Relaxed crystal structures

BaPb26Se27 (Fm-3m), relaxed in HSEsol:
{"group": "Fm-3m", "cell": {"a": 18.343}, "sites": [["Ba", "4a", 0, 0, 0], ["Pb", "48h", 0, 0.1674, 0.1674], ["Pb", "24e", 0.3348, 0, 0], ["Pb", "32f", 0.3333, 0.3333, 0.3333], ["Se", "4b", 0.5, 0.5, 0.5], ["Se", "24e", 0.1718, 0, 0], ["Se", "32f", 0.1668, 0.1668, 0.1668], ["Se", "48i", 0.5, 0.1669, 0.1669]]}

CsPb26Se26Br (Fm-3m), relaxed in HSEsol:
{"group": "Fm-3m", "cell": {"a": 18.406}, "sites": [["Cs", "4a", 0, 0, 0], ["Pb", "48h", 0, 0.1679, 0.1679], ["Pb", "24e", 0.3289, 0, 0], ["Pb", "32f", 0.3331, 0.3331, 0.3331], ["Br", "4b", 0.5, 0.5, 0.5], ["Se", "24e", 0.1773, 0, 0], ["Se", "32f", 0.1669, 0.1669, 0.1669], ["Se", "48i", 0.5, 0.1675, 0.1675]]}

CsPb26Se26Br (Fm-3m), relaxed in r2SCAN:
{"group": "Fm-3m", "cell": {"a": 18.66}, "sites": [["Cs", "4a", 0, 0, 0], ["Pb", "48h", 0, 0.1679, 0.1679], ["Pb", "24e", 0.3285, 0, 0], ["Pb", "32f", 0.3331, 0.3331, 0.3331], ["Br", "4b", 0.5, 0.5, 0.5], ["Se", "24e", 0.1778, 0, 0], ["Se", "32f", 0.1669, 0.1669, 0.1669], ["Se", "48i", 0.5, 0.1676, 0.1676]]}

CsPb30Se30Br (R-3), relaxed in HSEsol:
{"group": "R-3", "cell": {"a": 24.064, "c": 10.673}, "sites": [["Cs", "3a", 0, 0, 0], ["Br", "3b", 0, 0, 0.5], ["Pb", "18f", 0.1526, 0.2371, 0.3343], ["Pb", "18f", 0.3019, 0.4723, 0.6658], ["Pb", "18f", 0.6012, 0.9464, 0.3318], ["Pb", "18f", 0.0806, 0.124, 0.6745], ["Pb", "18f", 0.2258, 0.3537, 0.007], ["Se", "18f", 0.079, 0.1254, 0.1844], ["Se", "18f", 0.2274, 0.3569, 0.5099], ["Se", "18f", 0.5289, 0.8307, 0.1658], ["Se", "18f", 0.6785, 0.0658, 0.4985], ["Se", "18f", 0.1518, 0.2359, 0.8324]]}

CsPb26Se26Br (R3m), relaxed in HSEsol:
{"group": "R3m", "cell": {"a": 13.01, "c": 31.862}, "sites": [["Cs", "3a", 0, 0, 0], ["Pb", "3a", 0, 0, 0.3341], ["Pb", "3a", 0, 0, 0.6663], ["Pb", "18c", 0.3303, -0.0028, 0.0001], ["Pb", "9b", 0.2245, 0.7755, 0.1118], ["Pb", "9b", 0.5542, 0.4458, 0.1122], ["Pb", "9b", 0.8831, 0.1169, 0.1082], ["Pb", "9b", 0.1174, 0.8826, 0.2251], ["Pb", "9b", 0.4438, 0.5562, 0.2206], ["Pb", "9b", 0.777, 0.223, 0.2226], ["Br", "3a", 0, 0, 0.167], ["Se", "3a", 0, 0, 0.5003], ["Se", "3a", 0, 0, 0.833], ["Se", "18c", 0.3327, 0.0018, 0.1666], ["Se", "9b", 0.2222, 0.7778, 0.2785], ["Se", "9b", 0.5477, 0.4523, 0.274], ["Se", "9b", 0.8895, 0.1105, 0.2775], ["Se", "9b", 0.1119, 0.8881, 0.3883], ["Se", "9b", 0.4436, 0.5564, 0.3888], ["Se", "9b", 0.7856, 0.2144, 0.3928]]}

CsPb26Se26F (Fm-3m), relaxed in r2SCAN:
{"group": "Fm-3m", "cell": {"a": 18.547}, "sites": [["Cs", "4a", 0, 0, 0], ["Pb", "48h", 0, 0.1677, 0.1677], ["Pb", "24e", 0.3396, 0, 0], ["Pb", "32f", 0.3332, 0.3332, 0.3332], ["F", "4b", 0.5, 0.5, 0.5], ["Se", "24e", 0.1846, 0, 0], ["Se", "32f", 0.1668, 0.1668, 0.1668], ["Se", "48i", 0.5, 0.1671, 0.1671]]}

CsPb26Se26F (Fm-3m), relaxed in HSEsol:
{"group": "Fm-3m", "cell": {"a": 18.297}, "sites": [["Cs", "4a", 0, 0, 0], ["Pb", "48h", 0, 0.1677, 0.1677], ["Pb", "24e", 0.3399, 0, 0], ["Pb", "32f", 0.3332, 0.3332, 0.3332], ["F", "4b", 0.5, 0.5, 0.5], ["Se", "24e", 0.1841, 0, 0], ["Se", "32f", 0.1667, 0.1667, 0.1667], ["Se", "48i", 0.5, 0.167, 0.167]]}

CsPb26Se26F (R3m), relaxed in HSEsol:
{"group": "R3m", "cell": {"a": 12.946, "c": 31.75}, "sites": [["Cs", "3a", 0, 0, 0.0028], ["Pb", "3a", 0, 0, 0.3332], ["Pb", "3a", 0, 0, 0.6675], ["Pb", "18c", 0.3353, 0.0003, -0.0002], ["Pb", "9b", 0.2246, 0.7754, 0.1121], ["Pb", "9b", 0.5556, 0.4444, 0.1112], ["Pb", "9b", 0.8872, 0.1128, 0.1128], ["Pb", "9b", 0.1108, 0.8892, 0.2222], ["Pb", "9b", 0.439, 0.561, 0.2209], ["Pb", "9b", 0.7776, 0.2224, 0.2223], ["Se", "3a", 0, 0, 0.166], ["F", "3a", 0, 0, 0.5202], ["Se", "3a", 0, 0, 0.8324], ["Se", "18c", 0.3328, 0.0007, 0.1657], ["Se", "9b", 0.2221, 0.7779, 0.2772], ["Se", "9b", 0.5465, 0.4535, 0.2725], ["Se", "9b", 0.889, 0.111, 0.2769], ["Se", "9b", 0.1116, 0.8884, 0.3876], ["Se", "9b", 0.4443, 0.5557, 0.3881], ["Se", "9b", 0.7912, 0.2088, 0.3942]]}

RbPb26Se26F (Fm-3m), relaxed in r2SCAN:
{"group": "Fm-3m", "cell": {"a": 18.521}, "sites": [["Rb", "4a", 0, 0, 0], ["Pb", "48h", 0, 0.1673, 0.1673], ["Pb", "24e", 0.338, 0, 0], ["Pb", "32f", 0.3332, 0.3332, 0.3332], ["F", "4b", 0.5, 0.5, 0.5], ["Se", "24e", 0.1811, 0, 0], ["Se", "32f", 0.1667, 0.1667, 0.1667], ["Se", "48i", 0.5, 0.167, 0.167]]}

CsPb26HSe26 (Fm-3m), relaxed in r2SCAN:
{"group": "Fm-3m", "cell": {"a": 18.566}, "sites": [["Cs", "4a", 0, 0, 0], ["Pb", "48h", 0, 0.1676, 0.1676], ["Pb", "24e", 0.3373, 0, 0], ["Pb", "32f", 0.3333, 0.3333, 0.3333], ["H", "4b", 0.5, 0.5, 0.5], ["Se", "24e", 0.1824, 0, 0], ["Se", "32f", 0.1667, 0.1667, 0.1667], ["Se", "48i", 0.5, 0.1668, 0.1668]]}

RbPb26Se26F (Fm-3m), relaxed in HSEsol:
{"group": "Fm-3m", "cell": {"a": 18.275}, "sites": [["Rb", "4a", 0, 0, 0], ["Pb", "48h", 0, 0.1673, 0.1673], ["Pb", "24e", 0.3384, 0, 0], ["Pb", "32f", 0.3332, 0.3332, 0.3332], ["F", "4b", 0.5, 0.5, 0.5], ["Se", "24e", 0.1808, 0, 0], ["Se", "32f", 0.1667, 0.1667, 0.1667], ["Se", "48i", 0.5, 0.1669, 0.1669]]}

RbPb26Se26F (R3m), relaxed in HSEsol:
{"group": "R3m", "cell": {"a": 12.929, "c": 31.732}, "sites": [["Rb", "3a", 0, 0, 0.0012], ["Pb", "3a", 0, 0, 0.333], ["Pb", "3a", 0, 0, 0.6674], ["Pb", "18c", 0.3347, 0.0007, -0.0007], ["Pb", "9b", 0.2226, 0.7774, 0.1108], ["Pb", "9b", 0.5555, 0.4445, 0.111], ["Pb", "9b", 0.8873, 0.1127, 0.1124], ["Pb", "9b", 0.1108, 0.8892, 0.2219], ["Pb", "9b", 0.4394, 0.5606, 0.221], ["Pb", "9b", 0.7775, 0.2225, 0.2221], ["Se", "3a", 0, 0, 0.1664], ["F", "3a", 0, 0, 0.5211], ["Se", "3a", 0, 0, 0.8328], ["Se", "18c", 0.3328, 0.0003, 0.1662], ["Se", "9b", 0.2221, 0.7779, 0.2777], ["Se", "9b", 0.5479, 0.4521, 0.2737], ["Se", "9b", 0.8889, 0.1111, 0.2773], ["Se", "9b", 0.1117, 0.8883, 0.3879], ["Se", "9b", 0.4444, 0.5556, 0.3886], ["Se", "9b", 0.7875, 0.2125, 0.3932]]}

RbPb26Se26F (I4mm), relaxed in HSEsol:
{"group": "I4mm", "cell": {"a": 12.951, "c": 18.28}, "sites": [["Rb", "2a", 0, 0, 0.0433], ["F", "2a", 0, 0, 0.1934], ["Pb", "2a", 0, 0, 0.3244], ["Se", "2a", 0, 0, 0.498], ["Pb", "2a", 0, 0, 0.6694], ["Se", "2a", 0, 0, 0.8309], ["Se", "8c", 0.1731, 0.1731, -0.0003], ["Pb", "8c", 0.1747, 0.1747, 0.1696], ["Se", "8c", 0.1678, 0.1678, 0.3309], ["Pb", "8c", 0.1649, 0.1649, 0.4994], ["Se", "8c", 0.1686, 0.1686, 0.6664], ["Pb", "8c", 0.1647, 0.1647, 0.8393], ["Pb", "8d", 0.3317, 0, 0.0002], ["Se", "8d", 0.3332, 0, 0.1663], ["Pb", "8d", 0.3339, 0, 0.3361], ["Se", "8d", 0.3345, 0, 0.4998], ["Pb", "8d", 0.3363, 0, 0.6674], ["Se", "8d", 0.3335, 0, 0.8323]]}

RbPb26Se26F (Cm), relaxed in HSEsol:
{"group": "Im", "cell": {"a": 13.015, "b": 12.926, "c": 18.288, "beta": 89.93}, "sites": [["Rb", "2a", -0.0025, 0, 0.0285], ["F", "2a", 0.066, 0, 0.1704], ["Pb", "2a", 0.0001, 0, 0.3366], ["Se", "2a", -0.001, 0, 0.4909], ["Pb", "2a", -0.0095, 0, 0.6725], ["Se", "2a", -0.0013, 0, 0.8294], ["Se", "4b", 0.1738, 0.1721, -0.0004], ["Se", "4b", -0.175, 0.1744, -0.0015], ["Pb", "4b", 0.1697, 0.1605, 0.1695], ["Pb", "4b", -0.1776, 0.1765, 0.1682], ["Se", "4b", 0.1676, 0.1662, 0.3318], ["Se", "4b", -0.1682, 0.1681, 0.3312], ["Pb", "4b", 0.1657, 0.1657, 0.4998], ["Pb", "4b", -0.1675, 0.1667, 0.5006], ["Se", "4b", 0.1709, 0.1688, 0.6665], ["Se", "4b", -0.1664, 0.1667, 0.6661], ["Pb", "4b", 0.1657, 0.1655, 0.8388], ["Pb", "4b", -0.1672, 0.1663, 0.8375], ["Pb", "2a", 0.3335, 0, -0.0003], ["Pb", "2a", -0.3337, 0, 0.0003], ["Pb", "4b", -0.0001, 0.3323, 0.0009], ["Se", "2a", 0.3374, 0, 0.1664], ["Se", "2a", -0.3341, 0, 0.1659], ["Se", "4b", 0.0004, 0.3316, 0.1661], ["Pb", "2a", 0.3355, 0, 0.3367], ["Pb", "2a", -0.334, 0, 0.3352], ["Pb", "4b", -0.0002, 0.3332, 0.3352], ["Se", "2a", 0.3356, 0, 0.4998], ["Se", "2a", -0.3352, 0, 0.4993], ["Se", "4b", 0.0002, 0.3337, 0.4993], ["Pb", "2a", 0.3383, 0, 0.6677], ["Pb", "2a", -0.3363, 0, 0.6674], ["Pb", "4b", 0.0001, 0.3336, 0.6675], ["Se", "2a", 0.3344, 0, 0.8324], ["Se", "2a", -0.3339, 0, 0.8319], ["Se", "4b", 0.0004, 0.333, 0.8323]]}
